Relaxed structures: In0.25Ga0.75Sb/Al0.125Ga0.875Sb on InAs(001)

Each layer is strained to the substrate's lattice, and an alloy is one quasirandom cell.

A superlattice of the two layers (Al4Ga37In7Sb48), relaxed in r2SCAN:
96
Lattice="8.6069 0 0 0 8.6069 0 0 0 37.435" pbc="T T T"
Ga 4.358 0 0.798
In 8.563 0.002 0.792
Ga 4.346 4.302 0.803
Ga 8.56 4.305 0.78
Sb 2.142 4.31 2.234
Sb 2.246 8.604 2.32
Sb 6.457 4.292 2.413
Sb 6.374 0.011 2.499
In 2.158 2.179 4
Ga 6.435 2.172 4.025
In 2.156 6.432 4.01
Ga 6.434 6.434 3.978
Sb 8.52 2.151 5.641
Sb 4.404 6.442 5.629
Sb 8.493 6.454 5.609
Sb 4.378 2.164 5.661
Ga 4.35 4.317 7.16
Ga 8.553 4.317 7.158
Ga 4.352 8.592 7.16
Ga 8.553 8.591 7.16
Sb 2.16 4.38 8.612
Sb 2.15 8.518 8.629
Sb 6.439 4.303 8.739
Sb 6.452 0.002 8.76
In 2.169 2.156 10.274
Ga 6.432 2.167 10.271
Ga 2.174 6.436 10.253
Ga 6.439 6.442 10.264
Sb 8.597 6.379 11.754
Sb 4.323 6.454 11.835
Sb 4.407 2.143 11.928
Sb 8.499 2.236 11.852
Ga 4.358 4.322 13.409
Ga 8.54 4.335 13.409
Ga 4.377 8.579 13.426
In 8.549 8.582 13.438
Sb 2.146 4.307 14.829
Sb 2.254 0.001 14.937
Sb 6.444 4.33 15.05
Sb 6.368 8.586 15.157
In 2.167 2.189 16.612
Ga 6.425 2.183 16.627
In 2.168 6.423 16.611
Ga 6.425 6.427 16.667
Sb 8.515 2.165 18.232
Sb 8.528 6.445 18.242
Sb 4.382 2.179 18.284
Sb 4.37 6.431 18.296
Ga 4.333 0.002 19.787
Al 8.577 0.002 19.77
Ga 4.332 4.304 19.833
Ga 8.576 4.305 19.78
Sb 2.156 0.006 21.293
Sb 2.139 4.301 21.304
Sb 6.467 4.31 21.365
Sb 6.453 8.601 21.353
Ga 2.151 2.151 22.846
Ga 2.152 6.459 22.837
Al 6.457 2.149 22.889
Ga 6.457 6.458 22.885
Sb 0.019 2.15 24.405
Sb 4.285 2.154 24.403
Sb 0.012 6.459 24.394
Sb 4.293 6.455 24.392
Ga 0.008 4.307 25.929
Ga 4.297 4.307 25.929
Ga 0.008 8.605 25.929
Ga 4.297 8.605 25.93
Sb 6.459 0 27.451
Sb 2.154 4.307 27.462
Sb 6.455 4.305 27.453
Sb 2.15 8.605 27.46
Ga 2.152 2.151 28.983
Ga 6.46 2.152 28.985
Ga 2.153 6.457 28.983
Ga 6.46 6.457 28.985
Sb 4.302 2.139 30.507
Sb 0.007 2.157 30.52
Sb 0.01 6.45 30.517
Sb 4.301 6.469 30.505
Ga 4.297 4.306 32.002
Ga 0.012 4.306 32.055
Al 0.014 8.603 32.065
Ga 4.296 8.605 32.06
Sb 6.431 4.306 33.531
Sb 2.183 4.305 33.574
Sb 2.167 8.606 33.628
Sb 6.448 8.596 33.582
Ga 2.185 2.175 35.14
Al 6.434 2.169 35.089
Ga 2.183 6.432 35.144
Ga 6.431 6.429 35.084
Sb 8.595 2.239 36.596
Sb 8.581 6.372 36.594
Sb 4.329 2.156 36.697
Sb 4.339 6.45 36.692
